Relaxed crystal structures

SnVO2 (Cmcm), relaxed in r2SCAN+U+rVV10:
{"group": "Cmcm", "cell": {"a": 3.025, "b": 5.418, "c": 13.173}, "sites": [["Sn", "4c", 0, 0.3457, 0.25], ["V", "4a", 0, 0, 0], ["O", "8f", 0, 0.3394, 0.0768]]}

SnVO2 (P-1), relaxed in r2SCAN+U+rVV10:
{"group": "P-1", "cell": {"a": 4.913, "b": 4.975, "c": 17.388, "alpha": 94.57, "beta": 92.95, "gamma": 119.31}, "sites": [["Sn", "2i", 0.0756, 0.2047, 0.233], ["Sn", "2i", 0.3011, 0.5532, 0.9388], ["Sn", "2i", 0.3875, 0.8194, 0.115], ["V", "2i", 0.1635, 0.3256, 0.4862], ["V", "2i", 0.2155, 0.41, 0.6462], ["V", "2i", 0.4517, 0.9443, 0.371], ["O", "2i", 0.1044, 0.8874, 0.3003], ["O", "2i", 0.1126, 0.6339, 0.4334], ["O", "2i", 0.1927, 0.0636, 0.5675], ["O", "2i", 0.2404, 0.7615, 0.6977], ["O", "2i", 0.4506, 0.5861, 0.3065], ["O", "2i", 0.4966, 0.6854, 0.5668]]}

Sn2VO3 (P-1), relaxed in r2SCAN+U+rVV10:
{"group": "P-1", "cell": {"a": 5.149, "b": 5.121, "c": 17.107, "alpha": 94.6, "beta": 90.07, "gamma": 120.34}, "sites": [["Sn", "2i", 0.1236, 0.2453, 0.2296], ["Sn", "2i", 0.2554, 0.5128, 0.939], ["Sn", "2i", 0.4215, 0.8414, 0.1038], ["V", "2i", 0.1625, 0.3341, 0.482], ["Sn", "2i", 0.1865, 0.3774, 0.6509], ["V", "2i", 0.4846, 0.9617, 0.3709], ["O", "2i", 0.165, 0.9486, 0.3002], ["O", "2i", 0.1427, 0.6564, 0.4332], ["O", "2i", 0.1811, 0.0483, 0.5651], ["O", "2i", 0.2119, 0.7554, 0.7004], ["O", "2i", 0.4638, 0.6219, 0.2993], ["O", "2i", 0.4697, 0.6544, 0.5662]]}

SnVO2 (P21/c), relaxed in r2SCAN+U+rVV10:
{"group": "P2_1/c", "cell": {"a": 17.844, "b": 4.963, "c": 5.456, "beta": 94.66}, "sites": [["O", "4e", 0.0417, 0.847, 0.341], ["V", "4e", 0.0633, -0.0017, 0.6908], ["O", "4e", 0.102, 0.3038, 0.4817], ["V", "4e", 0.1462, -0.0004, 0.2865], ["O", "4e", 0.1711, 0.8402, 0.6345], ["O", "4e", 0.2464, 0.3542, 0.8324], ["Sn", "4e", 0.284, 0.502, 0.1845], ["Sn", "4e", 0.4492, 0.1099, 0.2323]]}

SnVO2 (Pc), relaxed in r2SCAN+U+rVV10:
{"group": "Pc", "cell": {"a": 33.826, "b": 4.948, "c": 5.502, "beta": 86.37}, "sites": [["O", "2a", 0.0209, 0.5938, 0.321], ["V", "2a", 0.0334, 0.7493, 0.6613], ["O", "2a", 0.0563, 0.0554, 0.4451], ["V", "2a", 0.077, 0.7483, 0.2181], ["O", "2a", 0.0883, 0.5971, 0.5562], ["O", "2a", 0.1324, 0.0958, 0.6996], ["V", "2a", 0.1437, 0.2492, 0.0378], ["O", "2a", 0.163, 0.5543, 0.8124], ["V", "2a", 0.1868, 0.2507, 0.5938], ["O", "2a", 0.2011, 0.0882, 0.9279], ["O", "2a", 0.9804, 0.9016, 0.6745], ["V", "2a", 0.9679, 0.7494, 0.3422], ["O", "2a", 0.9448, 0.4376, 0.5683], ["V", "2a", 0.9245, 0.7525, 0.7907], ["O", "2a", 0.9131, 0.9027, 0.4527], ["O", "2a", 0.8694, 0.4032, 0.31], ["V", "2a", 0.858, 0.2512, 0.9713], ["O", "2a", 0.8375, 0.9453, 0.1988], ["V", "2a", 0.8147, 0.2515, 0.4138], ["O", "2a", 0.801, 0.4089, 0.0791], ["O", "2a", 0.7613, 0.8916, 0.9176], ["Sn", "2a", 0.7422, 0.7528, 0.5826], ["O", "2a", 0.2379, 0.5822, 0.1057], ["Sn", "2a", 0.2585, 0.7493, 0.4144], ["O", "2a", 0.2801, 0.9272, 0.714], ["O", "2a", 0.3152, 0.5885, 0.4076], ["Sn", "2a", 0.3371, 0.248, 0.2257], ["Sn", "2a", 0.4215, 0.6469, 0.1901], ["Sn", "2a", 0.4763, 0.1474, 0.1772], ["Sn", "2a", 0.5405, 0.6358, 0.1467], ["Sn", "2a", 0.6034, 0.1504, 0.1224], ["Sn", "2a", 0.6594, 0.652, 0.1113]]}

SnVO2 (P-3), relaxed in r2SCAN+U+rVV10:
{"group": "P-3", "cell": {"a": 5.006, "c": 18.336}, "sites": [["V", "2d", "1/3", "2/3", 0.014], ["V", "2c", 0, 0, 0.1211], ["V", "2d", "2/3", "1/3", 0.1357], ["O", "6g", 0.356, 0.3294, 0.0627], ["O", "6g", 0.323, 0.0138, 0.1876], ["Sn", "2d", "1/3", "2/3", 0.2384], ["Sn", "2d", "1/3", "2/3", 0.3928], ["Sn", "2c", 0, 0, 0.4222]]}

SnVO2 (Pnnm), relaxed in r2SCAN+U+rVV10:
{"group": "Pnnm", "cell": {"a": 5.412, "b": 13.171, "c": 3.037}, "sites": [["Sn", "4g", 0.341, 0.2469, 0], ["V", "2a", 0, 0, 0], ["V", "2c", 0, 0.5, 0], ["O", "4g", 0.332, 0.4257, 0], ["O", "4g", 0.3387, 0.0778, 0]]}

SnVO2 (Pc), relaxed in r2SCAN+U+rVV10:
{"group": "Pc", "cell": {"a": 34.958, "b": 5.01, "c": 5.46, "beta": 98.13}, "sites": [["O", "2a", 0.0208, 0.5932, 0.339], ["V", "2a", 0.0323, 0.7517, 0.6974], ["O", "2a", 0.0545, 0.0481, 0.5067], ["V", "2a", 0.0754, 0.7487, 0.3068], ["O", "2a", 0.0863, 0.5953, 0.6656], ["O", "2a", 0.1285, 0.0964, 0.8626], ["V", "2a", 0.1395, 0.25, 0.2167], ["O", "2a", 0.1596, 0.553, 1.0136], ["V", "2a", 0.1817, 0.248, 0.8279], ["O", "2a", 0.1948, 0.0919, 0.1831], ["O", "2a", 0.2333, 0.6049, 0.3935], ["Sn", "2a", 0.252, 0.7473, 0.753], ["O", "2a", 0.9806, 0.9089, 0.6449], ["V", "2a", 0.9691, 0.7487, 0.2889], ["O", "2a", 0.9471, 0.4469, 0.4736], ["V", "2a", 0.9267, 0.7527, 0.6768], ["O", "2a", 0.9153, 0.9004, 0.3204], ["O", "2a", 0.873, 0.4009, 0.1135], ["V", "2a", 0.8618, 0.2521, 0.7587], ["O", "2a", 0.842, 0.9466, -0.039], ["V", "2a", 0.8196, 0.2498, 0.1497], ["O", "2a", 0.8065, 0.4107, 0.7963], ["O", "2a", 0.7679, 0.896, 0.5821], ["Sn", "2a", 0.7492, 0.7496, 0.2223], ["Sn", "2a", 0.3356, 0.2737, 0.8167], ["O", "2a", 0.3635, -0.0002, 0.5918], ["O", "2a", 0.3758, 0.4994, 0.6054], ["Sn", "2a", 0.4039, 0.7731, 0.8797], ["Sn", "2a", 0.4832, 0.3733, 0.9514], ["Sn", "2a", 0.5345, 0.861, 0.9976], ["Sn", "2a", 0.6129, 0.3607, 0.5703], ["Sn", "2a", 0.6647, 0.8771, 0.6226]]}

SnVO2 (P21/c), relaxed in r2SCAN+U+rVV10:
{"group": "P2_1/c", "cell": {"a": 35.266, "b": 4.96, "c": 5.489, "beta": 90.4}, "sites": [["O", "4e", 0.2046, 0.8461, 0.6811], ["V", "4e", 0.2156, 0.9987, 0.0248], ["O", "4e", 0.2349, 0.3039, 0.8063], ["V", "4e", 0.2571, -0.0007, 0.6005], ["O", "4e", 0.2699, 0.84, 0.9413], ["O", "4e", 0.3078, 0.3537, 0.1227], ["Sn", "4e", 0.3264, 0.5011, 0.4639], ["O", "4e", 0.1626, 0.1536, 0.0188], ["V", "4e", 0.1517, 0.0014, 0.675], ["O", "4e", 0.1322, 0.6962, 0.8936], ["V", "4e", 0.1102, 0.0005, 0.0988], ["O", "4e", 0.0974, 0.1593, 0.7574], ["O", "4e", 0.0591, 0.6457, 0.5771], ["Sn", "4e", 0.0411, 0.4987, 0.2347], ["Sn", "4e", 0.41, 0.1248, 0.489], ["Sn", "4e", 0.4612, 0.6098, 0.4963]]}

SnVO2 (P-1), relaxed in r2SCAN+U+rVV10:
{"group": "P-1", "cell": {"a": 36.542, "b": 4.959, "c": 5.473, "alpha": 89.29, "beta": 93.9, "gamma": 86.39}, "sites": [["O", "2i", 0.1987, 0.7534, 0.7636], ["O", "2i", 0.1986, 0.5604, 0.263], ["V", "2i", 0.2091, 0.9024, 0.1119], ["V", "2i", 0.2093, 0.4048, 0.6122], ["O", "2i", 0.2283, 0.1966, 0.901], ["O", "2i", 0.2279, 0.0892, 0.401], ["V", "2i", 0.2496, 0.8803, 0.7037], ["V", "2i", 0.2495, 0.3831, 0.2056], ["O", "2i", 0.2617, 0.7191, 1.0521], ["O", "2i", 0.2623, 0.536, 0.5509], ["O", "2i", 0.299, 0.2177, 0.2437], ["O", "2i", 0.2991, 0.0036, 0.7473], ["Sn", "2i", 0.3179, 0.3487, 0.5941], ["Sn", "2i", 0.3157, 0.852, 1.0982], ["O", "2i", 0.1577, 0.0806, 0.084], ["O", "2i", 0.158, 0.2739, 0.5857], ["V", "2i", 0.1473, -0.0679, 0.7358], ["V", "2i", 0.1473, 0.429, 0.2366], ["O", "2i", 0.1282, 0.6374, 0.9475], ["O", "2i", 0.1286, 0.7446, 0.4468], ["V", "2i", 0.1068, -0.0479, 0.1433], ["V", "2i", 0.107, 0.4512, 0.6435], ["O", "2i", 0.0946, 0.1151, 0.7955], ["O", "2i", 0.0946, 0.2972, 0.2972], ["O", "2i", 0.0574, 0.6193, 0.6018], ["O", "2i", 0.0572, 0.8295, 0.1016], ["Sn", "2i", 0.04, 0.48, 0.2527], ["Sn", "2i", 0.04, -0.0169, 0.7493], ["Sn", "2i", 0.3881, -0.1682, 0.4566], ["Sn", "2i", 0.4095, 0.327, 0.2022], ["Sn", "2i", 0.4647, 0.0478, 0.5927], ["Sn", "2i", 0.4636, 0.5186, 0.8854]]}

SnV2O4 (P21/c), relaxed in r2SCAN+U+rVV10:
{"group": "P2_1/c", "cell": {"a": 13.048, "b": 5.007, "c": 5.467, "beta": 97.44}, "sites": [["O", "4e", 0.4426, 0.1539, 0.1524], ["V", "4e", 0.4132, 0.0017, 0.7987], ["O", "4e", 0.3603, 0.6981, 0.0032], ["V", "4e", 0.3001, 0.0011, 0.1913], ["O", "4e", 0.2654, 0.1593, 0.8381], ["O", "4e", 0.1611, 0.6452, 0.6287], ["Sn", "4e", 0.1125, 0.5002, 0.2699]]}

SnVO2 (P1), relaxed in r2SCAN+U+rVV10:
{"group": "P1", "cell": {"a": 4.953, "b": 5.493, "c": 34.503, "alpha": 89.42, "beta": 88.06, "gamma": 89.99}, "sites": [["Sn", "1a", 0, 0, 0], ["Sn", "1a", 0.0004, 0.5447, 0.7905], ["Sn", "1a", 0.0419, 0.4887, 0.1232], ["Sn", "1a", 0.114, 0.6224, 0.286], ["Sn", "1a", 0.1339, 0.9697, 0.209], ["Sn", "1a", 0.1711, 0.4978, 0.9262], ["Sn", "1a", 0.2854, 0.9971, 0.0724], ["Sn", "1a", 0.4375, 0.9973, 0.9383], ["Sn", "1a", 0.4947, 0.0403, 0.7921], ["Sn", "1a", 0.563, 0.4971, 0.0706], ["Sn", "1a", 0.6147, 0.1225, 0.2859], ["Sn", "1a", 0.6301, 0.4706, 0.209], ["Sn", "1a", 0.6877, 0.4994, 0.8688], ["Sn", "1a", 0.7151, 0.5009, 0.9865], ["Sn", "1a", 0.7825, 0.989, 0.1239], ["Sn", "1a", 0.9352, 0.0003, 0.8839], ["V", "1a", 0.0079, 0.9097, 0.7207], ["V", "1a", 0.0191, 0.4856, 0.6783], ["V", "1a", 0.0363, 0.8374, 0.6131], ["V", "1a", 0.0449, 0.4162, 0.5701], ["V", "1a", 0.0638, 0.7707, 0.5065], ["V", "1a", 0.0696, 0.3471, 0.4633], ["V", "1a", 0.0893, 0.6936, 0.3983], ["V", "1a", 0.0966, 0.2691, 0.3562], ["V", "1a", 0.5113, 0.4073, 0.7206], ["V", "1a", 0.521, 0.9849, 0.6781], ["V", "1a", 0.5335, 0.3385, 0.6129], ["V", "1a", 0.548, 0.9175, 0.5699], ["V", "1a", 0.5611, 0.2711, 0.5062], ["V", "1a", 0.5754, 0.8471, 0.4632], ["V", "1a", 0.5862, 0.1936, 0.3983], ["V", "1a", 0.5989, 0.7691, 0.3562], ["O", "1a", 0.1377, 0.8893, 0.7733], ["O", "1a", 0.1869, 0.4932, 0.6243], ["O", "1a", 0.2074, 0.7614, 0.5585], ["O", "1a", 0.2109, 0.2042, 0.6983], ["O", "1a", 0.2407, 0.3473, 0.4096], ["O", "1a", 0.2633, 0.6098, 0.3423], ["O", "1a", 0.2662, 0.0664, 0.4839], ["O", "1a", 0.2961, 0.9326, 0.2649], ["O", "1a", 0.3194, 0.704, 0.6984], ["O", "1a", 0.3573, 0.3866, 0.7732], ["O", "1a", 0.3686, 0.567, 0.484], ["O", "1a", 0.3817, 0.994, 0.6242], ["O", "1a", 0.3885, 0.2613, 0.558], ["O", "1a", 0.4294, 0.8472, 0.4096], ["O", "1a", 0.4385, 0.1096, 0.3422], ["O", "1a", 0.4428, 0.4327, 0.2651], ["O", "1a", 0.6654, 0.0675, 0.734], ["O", "1a", 0.6769, 0.3298, 0.6673], ["O", "1a", 0.7188, 0.9273, 0.5185], ["O", "1a", 0.7289, 0.1949, 0.4524], ["O", "1a", 0.7375, 0.6189, 0.5928], ["O", "1a", 0.7776, 0.8044, 0.3064], ["O", "1a", 0.7884, 0.1412, 0.2305], ["O", "1a", 0.7899, 0.4762, 0.3796], ["O", "1a", 0.8453, 0.1202, 0.5928], ["O", "1a", 0.8479, 0.5676, 0.7342], ["O", "1a", 0.8691, 0.8295, 0.6672], ["O", "1a", 0.8944, 0.9761, 0.3796], ["O", "1a", 0.8996, 0.427, 0.5186], ["O", "1a", 0.9212, 0.6948, 0.4526], ["O", "1a", 0.9415, 0.3043, 0.3064], ["O", "1a", 0.9665, 0.641, 0.2306]]}
